Relaxed surfaces of RuTa8 (R-3)

Miller indices refer to the conventional cell with roughly a = 8.0 Å, c = 8.5 Å. A slab's termination, or an adsorbate's site, needn't be the most stable one. Unless it was free, the lattice is the bulk crystal's, which may come from another functional.

A (10-10) slab (4 Ru and 32 Ta atoms), relaxed in RPBE:
36
Lattice="8.1001 0 0 0 8.5546 0 0 0 22.0235" pbc="T T F"
Ta 6.694 3.775 7.532
Ta 1.369 7.614 7.519
Ta 4.029 0.038 7.592
Ta 6.788 0.912 7.58
Ta 1.388 1.916 7.583
Ta 1.268 4.805 7.627
Ta 4.082 5.645 7.599
Ta 6.77 6.632 7.587
Ru 4.05 2.854 7.775
Ta 5.397 1.915 9.809
Ta 0 2.875 9.82
Ta 2.734 3.769 9.82
Ru 0.003 5.702 9.83
Ta 2.676 6.634 9.813
Ta 5.365 7.624 9.844
Ta 8.096 8.515 9.84
Ta 2.673 0.91 9.888
Ta 5.466 4.795 9.86
Ta 1.377 4.793 12.136
Ru 4.047 0.001 12.194
Ta 6.684 0.908 12.164
Ta 1.316 1.934 12.204
Ta 4.05 2.828 12.203
Ta 6.753 3.788 12.215
Ta 4.054 5.743 12.184
Ta 6.786 6.634 12.179
Ta 1.374 7.624 12.211
Ru 0 2.849 14.248
Ta 8.068 0.058 14.425
Ta 2.782 0.898 14.397
Ta 2.662 3.787 14.441
Ta 5.362 4.791 14.443
Ta 0.021 5.665 14.432
Ta 5.38 7.625 14.436
Ta 5.456 1.928 14.491
Ta 2.681 6.643 14.505

A (10-10) slab with H added as an adsorbate (1 H, 4 Ru and 32 Ta atoms), relaxed in RPBE with the first 18 atoms held:
37
Lattice="8.1001 0 0 0 8.5546 0 0 0 22.0235" pbc="T T F"
Ta 4.029 0.038 6.342
Ta 6.788 0.912 6.33
Ta 1.388 1.916 6.333
Ta 6.694 3.775 6.282
Ta 4.082 5.645 6.349
Ta 6.77 6.632 6.337
Ta 1.369 7.614 6.269
Ta 1.268 4.805 6.377
Ru 4.05 2.854 6.525
Ta 2.673 0.91 8.638
Ta 5.397 1.915 8.559
Ta 0 2.875 8.57
Ta 2.734 3.769 8.57
Ta 5.466 4.795 8.61
Ru 0.003 5.702 8.58
Ta 2.676 6.634 8.563
Ta 5.365 7.624 8.594
Ta 8.096 8.515 8.59
Ru 4.041 0.003 10.942
Ta 6.684 0.91 10.912
Ta 1.376 4.791 10.879
Ta 4.051 5.744 10.937
Ta 6.787 6.635 10.932
Ta 1.314 1.933 10.956
Ta 4.054 2.831 10.956
Ta 6.757 3.783 10.968
Ta 1.372 7.619 10.96
Ru 8.098 2.833 13.007
Ta 2.768 0.902 13.142
Ta 8.063 0.057 13.174
Ta 2.699 3.803 13.221
Ta 5.394 4.836 13.188
Ta 0.052 5.653 13.175
Ta 5.373 7.647 13.185
Ta 5.45 1.959 13.27
Ta 2.686 6.637 13.263
H 3.658 2.286 14.287

A (10-10) slab with H added as an adsorbate (1 H, 4 Ru and 32 Ta atoms), relaxed in RPBE with the first 18 atoms held:
37
Lattice="8.1001 0 0 0 8.5546 0 0 0 22.0235" pbc="T T F"
Ta 4.029 0.038 6.342
Ta 6.788 0.912 6.33
Ta 1.388 1.916 6.333
Ta 6.694 3.775 6.282
Ta 4.082 5.645 6.349
Ta 6.77 6.632 6.337
Ta 1.369 7.614 6.269
Ta 1.268 4.805 6.377
Ru 4.05 2.854 6.525
Ta 2.673 0.91 8.638
Ta 5.397 1.915 8.559
Ta 0 2.875 8.57
Ta 2.734 3.769 8.57
Ta 5.466 4.795 8.61
Ru 0.003 5.702 8.58
Ta 2.676 6.634 8.563
Ta 5.365 7.624 8.594
Ta 8.096 8.515 8.59
Ta 6.693 0.918 10.926
Ta 1.325 1.937 10.95
Ta 4.053 2.832 10.947
Ta 1.375 4.796 10.88
Ta 4.048 5.742 10.933
Ta 6.781 6.64 10.928
Ru 4.044 8.554 10.94
Ta 6.753 3.794 10.969
Ta 1.375 7.625 10.956
Ru 0.033 2.894 12.997
Ta 2.776 0.9 13.139
Ta 8.095 0.056 13.209
Ta 2.676 3.796 13.187
Ta 5.353 4.789 13.194
Ta 0.014 5.66 13.175
Ta 5.373 7.645 13.169
Ta 5.459 1.935 13.273
Ta 2.667 6.649 13.262
H 6.377 0.37 14.317

A (10-10) slab with N added as an adsorbate (1 N, 4 Ru and 32 Ta atoms), relaxed in RPBE with the first 18 atoms held:
37
Lattice="8.1001 0 0 0 8.5546 0 0 0 22.0235" pbc="T T F"
Ta 4.029 0.038 6.342
Ta 6.788 0.912 6.33
Ta 1.388 1.916 6.333
Ta 6.694 3.775 6.282
Ta 4.082 5.645 6.349
Ta 6.77 6.632 6.337
Ta 1.369 7.614 6.269
Ta 1.268 4.805 6.377
Ru 4.05 2.854 6.525
Ta 2.673 0.91 8.638
Ta 5.397 1.915 8.559
Ta 0 2.875 8.57
Ta 2.734 3.769 8.57
Ta 5.466 4.795 8.61
Ru 0.003 5.702 8.58
Ta 2.676 6.634 8.563
Ta 5.365 7.624 8.594
Ta 8.096 8.515 8.59
Ru 3.998 0.048 10.888
Ta 6.671 0.913 10.926
Ta 1.414 4.745 10.86
Ta 4.055 5.751 10.931
Ta 1.309 1.905 10.956
Ta 4.061 2.84 10.958
Ta 6.776 3.784 10.971
Ta 6.784 6.631 10.983
Ta 1.368 7.612 10.964
Ru 0.012 2.737 13.036
Ta 5.126 7.846 13.127
Ta 2.68 0.963 13.232
Ta 2.75 3.761 13.228
Ta 5.417 4.898 13.182
Ta 8.015 8.512 13.182
Ta 5.453 2.052 13.288
Ta 0.223 5.42 13.256
Ta 2.664 6.651 13.263
N 6.763 6.685 13.454

A (10-10) slab with N added as an adsorbate (1 N, 4 Ru and 32 Ta atoms), relaxed in RPBE with the first 18 atoms held:
37
Lattice="8.1001 0 0 0 8.5546 0 0 0 22.0235" pbc="T T F"
Ta 4.029 0.038 6.342
Ta 6.788 0.912 6.33
Ta 1.388 1.916 6.333
Ta 6.694 3.775 6.282
Ta 4.082 5.645 6.349
Ta 6.77 6.632 6.337
Ta 1.369 7.614 6.269
Ta 1.268 4.805 6.377
Ru 4.05 2.854 6.525
Ta 2.673 0.91 8.638
Ta 5.397 1.915 8.559
Ta 0 2.875 8.57
Ta 2.734 3.769 8.57
Ta 5.466 4.795 8.61
Ru 0.003 5.702 8.58
Ta 2.676 6.634 8.563
Ta 5.365 7.624 8.594
Ta 8.096 8.515 8.59
Ta 6.707 0.939 10.916
Ta 4.046 2.823 10.95
Ta 6.714 3.828 10.938
Ta 1.346 4.78 10.898
Ta 4.044 5.724 10.933
Ta 6.781 6.67 10.934
Ru 4.097 8.52 10.877
Ta 1.325 1.92 10.987
Ta 1.391 7.601 10.974
Ta 2.99 0.724 13.12
Ru 7.845 3.064 13.072
Ta 0.021 0.143 13.18
Ta 5.477 1.974 13.246
Ta 2.583 3.696 13.196
Ta 5.308 4.822 13.25
Ta 8.069 5.724 13.214
Ta 5.42 7.602 13.249
Ta 2.7 6.539 13.284
N 1.349 1.876 13.38

A (2-1-13) slab (4 Ru and 32 Ta atoms), relaxed in RPBE:
36
Lattice="5.4774 0 0 -0.5119 12.6871 0 0 0 21.9915" pbc="T T F"
Ta -0.034 7.665 7.524
Ta 3.456 11.997 7.524
Ta 1.475 0.679 7.562
Ta 4.473 2.16 7.588
Ta 1.859 3.509 7.59
Ta 2.571 6.358 7.581
Ta 2.982 9.177 7.588
Ta 0.416 10.533 7.592
Ru 4.958 4.945 7.756
Ta 2.978 1.403 9.85
Ta 3.464 4.231 9.786
Ta 0.957 5.631 9.804
Ta 3.943 7.114 9.844
Ta 1.396 8.454 9.799
Ru 4.456 9.862 9.806
Ta 2.016 11.27 9.808
Ta 4.941 12.634 9.806
Ta 0.487 2.764 9.884
Ta 4.964 4.848 12.148
Ta 2.943 9.198 12.108
Ta 0.452 10.559 12.142
Ta 1.414 0.692 12.183
Ru 4.451 2.1 12.186
Ta 2.033 3.508 12.192
Ta 2.473 6.332 12.188
Ta -0.034 7.731 12.206
Ta 3.454 12.015 12.186
Ru 3.949 7.017 14.236
Ta 3.014 1.429 14.399
Ta 0.447 2.785 14.404
Ta 0.858 5.604 14.41
Ta 1.571 8.454 14.401
Ta 4.434 9.802 14.404
Ta 1.954 11.283 14.43
Ta 3.464 4.297 14.468
Ta 4.939 12.652 14.468

A (2-1-13) slab with H added as an adsorbate (1 H, 8 Ru and 64 Ta atoms), relaxed in RPBE with the first 36 atoms held:
73
Lattice="10.9548 0 0 -0.5119 12.6871 0 0 0 21.9915" pbc="T T F"
Ta 1.475 0.679 6.312
Ta 6.953 0.679 6.312
Ta 4.473 2.16 6.338
Ta 9.951 2.16 6.338
Ta 1.859 3.509 6.34
Ta 7.336 3.509 6.34
Ta 2.571 6.358 6.331
Ta 8.049 6.358 6.331
Ta -0.034 7.665 6.274
Ta 5.443 7.665 6.274
Ta 2.982 9.177 6.338
Ta 8.46 9.177 6.338
Ta 0.416 10.533 6.342
Ta 5.893 10.533 6.342
Ta 3.456 11.997 6.274
Ta 8.934 11.997 6.274
Ru 4.958 4.945 6.506
Ru 10.435 4.945 6.506
Ta 3.464 4.231 8.536
Ta 8.941 4.231 8.536
Ta 1.396 8.454 8.549
Ta 6.874 8.454 8.549
Ta 2.978 1.403 8.6
Ta 8.455 1.403 8.6
Ta 0.487 2.764 8.634
Ta 5.964 2.764 8.634
Ta 0.957 5.631 8.554
Ta 6.434 5.631 8.554
Ta 3.943 7.114 8.594
Ta 9.42 7.114 8.594
Ru 4.456 9.862 8.556
Ru 9.933 9.862 8.556
Ta 2.016 11.27 8.558
Ta 7.493 11.27 8.558
Ta 4.941 12.634 8.556
Ta 10.418 12.634 8.556
Ta 1.421 0.691 10.935
Ta 6.904 0.691 10.934
Ru 4.466 2.098 10.937
Ru 9.94 2.103 10.937
Ta 7.511 3.509 10.939
Ta 4.959 4.843 10.895
Ta 10.444 4.855 10.903
Ta 2.464 6.334 10.944
Ta 7.944 6.334 10.938
Ta -0.043 7.741 10.946
Ta 2.939 9.198 10.855
Ta 8.415 9.202 10.858
Ta 0.454 10.563 10.889
Ta 5.933 10.559 10.887
Ta 3.461 12.013 10.936
Ta 8.936 12.014 10.932
Ta 2.031 3.505 10.951
Ta 5.43 7.729 10.954
Ru 3.92 7.025 12.991
Ru 9.418 7.027 12.987
Ta 3.038 1.392 13.132
Ta 8.524 1.435 13.143
Ta 7.022 8.453 13.146
Ta 0.477 2.793 13.17
Ta 5.948 2.784 13.156
Ta 3.456 4.26 13.246
Ta 8.929 4.32 13.215
Ta 0.842 5.64 13.172
Ta 6.31 5.596 13.154
Ta 1.55 8.468 13.151
Ta 4.441 9.797 13.151
Ta 9.912 9.802 13.155
Ta 1.964 11.266 13.186
Ta 7.445 11.283 13.175
Ta 4.972 12.642 13.221
Ta 10.439 12.648 13.221
H 1.624 4.148 14.246

A (2-1-13) slab with H added as an adsorbate (1 H, 8 Ru and 64 Ta atoms), relaxed in RPBE with the first 36 atoms held:
73
Lattice="10.9548 0 0 -0.5119 12.6871 0 0 0 21.9915" pbc="T T F"
Ta 1.475 0.679 6.312
Ta 6.953 0.679 6.312
Ta 4.473 2.16 6.338
Ta 9.951 2.16 6.338
Ta 1.859 3.509 6.34
Ta 7.336 3.509 6.34
Ta 2.571 6.358 6.331
Ta 8.049 6.358 6.331
Ta -0.034 7.665 6.274
Ta 5.443 7.665 6.274
Ta 2.982 9.177 6.338
Ta 8.46 9.177 6.338
Ta 0.416 10.533 6.342
Ta 5.893 10.533 6.342
Ta 3.456 11.997 6.274
Ta 8.934 11.997 6.274
Ru 4.958 4.945 6.506
Ru 10.435 4.945 6.506
Ta 3.464 4.231 8.536
Ta 8.941 4.231 8.536
Ta 1.396 8.454 8.549
Ta 6.874 8.454 8.549
Ta 2.978 1.403 8.6
Ta 8.455 1.403 8.6
Ta 0.487 2.764 8.634
Ta 5.964 2.764 8.634
Ta 0.957 5.631 8.554
Ta 6.434 5.631 8.554
Ta 3.943 7.114 8.594
Ta 9.42 7.114 8.594
Ru 4.456 9.862 8.556
Ru 9.933 9.862 8.556
Ta 2.016 11.27 8.558
Ta 7.493 11.27 8.558
Ta 4.941 12.634 8.556
Ta 10.418 12.634 8.556
Ta 1.416 0.687 10.933
Ta 6.893 0.691 10.926
Ru 4.448 2.106 10.939
Ru 9.927 2.098 10.932
Ta 2.033 3.505 10.942
Ta 7.509 3.507 10.942
Ta 4.964 4.845 10.896
Ta 10.445 4.847 10.896
Ta 2.476 6.333 10.935
Ta 7.955 6.329 10.935
Ta 2.949 9.199 10.854
Ta 8.423 9.198 10.865
Ta 0.457 10.56 10.889
Ta 5.932 10.556 10.905
Ta 3.453 12.015 10.931
Ta 8.931 12.008 10.936
Ta -0.03 7.73 10.955
Ta 5.442 7.728 10.953
Ru 3.959 7.021 12.986
Ru 9.446 7.009 12.991
Ta 8.481 1.423 13.129
Ta 0.43 2.782 13.141
Ta 7.06 8.406 13.14
Ta 2.994 1.442 13.156
Ta 5.924 2.808 13.163
Ta 3.459 4.301 13.222
Ta 8.937 4.295 13.218
Ta 0.862 5.612 13.158
Ta 6.337 5.598 13.159
Ta 1.584 8.462 13.15
Ta 4.457 9.796 13.192
Ta 9.913 9.806 13.154
Ta 1.954 11.293 13.182
Ta 7.418 11.255 13.219
Ta 10.414 12.636 13.217
Ta 4.929 12.674 13.2
H 5.616 11.129 14.277

A (2-1-13) slab with N added as an adsorbate (1 N, 8 Ru and 64 Ta atoms), relaxed in RPBE with the first 36 atoms held:
73
Lattice="10.9548 0 0 -0.5119 12.6871 0 0 0 21.9915" pbc="T T F"
Ta 1.475 0.679 6.312
Ta 6.953 0.679 6.312
Ta 4.473 2.16 6.338
Ta 9.951 2.16 6.338
Ta 1.859 3.509 6.34
Ta 7.336 3.509 6.34
Ta 2.571 6.358 6.331
Ta 8.049 6.358 6.331
Ta -0.034 7.665 6.274
Ta 5.443 7.665 6.274
Ta 2.982 9.177 6.338
Ta 8.46 9.177 6.338
Ta 0.416 10.533 6.342
Ta 5.893 10.533 6.342
Ta 3.456 11.997 6.274
Ta 8.934 11.997 6.274
Ru 4.958 4.945 6.506
Ru 10.435 4.945 6.506
Ta 3.464 4.231 8.536
Ta 8.941 4.231 8.536
Ta 1.396 8.454 8.549
Ta 6.874 8.454 8.549
Ta 2.978 1.403 8.6
Ta 8.455 1.403 8.6
Ta 0.487 2.764 8.634
Ta 5.964 2.764 8.634
Ta 0.957 5.631 8.554
Ta 6.434 5.631 8.554
Ta 3.943 7.114 8.594
Ta 9.42 7.114 8.594
Ru 4.456 9.862 8.556
Ru 9.933 9.862 8.556
Ta 2.016 11.27 8.558
Ta 7.493 11.27 8.558
Ta 4.941 12.634 8.556
Ta 10.418 12.634 8.556
Ta 8.432 9.195 10.844
Ta 1.41 0.692 10.947
Ta 6.884 0.686 10.927
Ru 4.462 2.115 10.94
Ru 9.873 2.069 10.882
Ta 7.501 3.507 10.929
Ta 10.443 4.845 10.91
Ta 5 4.897 10.864
Ta 7.963 6.342 10.925
Ta 5.448 7.755 10.939
Ta 2.945 9.215 10.854
Ta 0.466 10.555 10.902
Ta 5.928 10.56 10.875
Ta 8.924 11.997 10.927
Ta 2.022 3.521 10.993
Ta 2.488 6.342 10.952
Ta -0.016 7.714 10.966
Ta 3.454 12.041 10.96
Ru 9.439 7.029 12.991
Ru 3.966 7.141 13.016
Ta 2.981 1.533 13.115
Ta 0.147 2.638 13.126
Ta 8.4 1.366 13.177
Ta 5.957 2.786 13.159
Ta 8.889 4.307 13.229
Ta 0.896 5.504 13.154
Ta 6.412 5.657 13.169
Ta 1.579 8.447 13.163
Ta 7.051 8.466 13.155
Ta 4.446 9.834 13.155
Ta 9.924 9.758 13.158
Ta 7.431 11.231 13.177
Ta 1.989 11.289 13.203
Ta 10.4 12.543 13.225
Ta 3.717 4.493 13.278
Ta 4.945 12.663 13.256
N 1.956 3.513 13.443

A (2-1-13) slab with N added as an adsorbate (1 N, 8 Ru and 64 Ta atoms), relaxed in RPBE with the first 36 atoms held:
73
Lattice="10.9548 0 0 -0.5119 12.6871 0 0 0 21.9915" pbc="T T F"
Ta 1.475 0.679 6.312
Ta 6.953 0.679 6.312
Ta 4.473 2.16 6.338
Ta 9.951 2.16 6.338
Ta 1.859 3.509 6.34
Ta 7.336 3.509 6.34
Ta 2.571 6.358 6.331
Ta 8.049 6.358 6.331
Ta -0.034 7.665 6.274
Ta 5.443 7.665 6.274
Ta 2.982 9.177 6.338
Ta 8.46 9.177 6.338
Ta 0.416 10.533 6.342
Ta 5.893 10.533 6.342
Ta 3.456 11.997 6.274
Ta 8.934 11.997 6.274
Ru 4.958 4.945 6.506
Ru 10.435 4.945 6.506
Ta 3.464 4.231 8.536
Ta 8.941 4.231 8.536
Ta 1.396 8.454 8.549
Ta 6.874 8.454 8.549
Ta 2.978 1.403 8.6
Ta 8.455 1.403 8.6
Ta 0.487 2.764 8.634
Ta 5.964 2.764 8.634
Ta 0.957 5.631 8.554
Ta 6.434 5.631 8.554
Ta 3.943 7.114 8.594
Ta 9.42 7.114 8.594
Ru 4.456 9.862 8.556
Ru 9.933 9.862 8.556
Ta 2.016 11.27 8.558
Ta 7.493 11.27 8.558
Ta 4.941 12.634 8.556
Ta 10.418 12.634 8.556
Ta 2.955 9.204 10.843
Ta 8.427 9.206 10.847
Ta 1.431 0.699 10.938
Ta 6.9 0.696 10.927
Ru 4.455 2.098 10.93
Ru 9.94 2.099 10.91
Ta 2.02 3.516 10.944
Ta 4.945 4.857 10.898
Ta 10.415 4.858 10.927
Ta 2.455 6.334 10.919
Ta -0.03 7.75 10.934
Ta 5.441 7.735 10.941
Ta 0.467 10.575 10.885
Ta 5.943 10.563 10.885
Ta 3.475 12.018 10.933
Ta 8.938 12.021 10.946
Ta 7.517 3.521 10.993
Ta 7.929 6.347 10.954
Ru 3.894 7.019 12.984
Ru 9.421 7.137 13.015
Ta 5.866 2.796 13.12
Ta 0.821 5.668 13.144
Ta 1.583 8.477 13.145
Ta 4.455 9.807 13.15
Ta 3.022 1.405 13.157
Ta 8.499 1.498 13.23
Ta 0.382 2.826 13.226
Ta 3.396 4.269 13.217
Ta 6.212 5.68 13.191
Ta 7.051 8.455 13.153
Ta 9.936 9.803 13.157
Ta 1.991 11.277 13.179
Ta 7.458 11.259 13.191
Ta -0.481 12.606 13.194
Ta 5.007 12.657 13.217
Ta 8.855 4.525 13.363
N 9.578 2.847 14.237
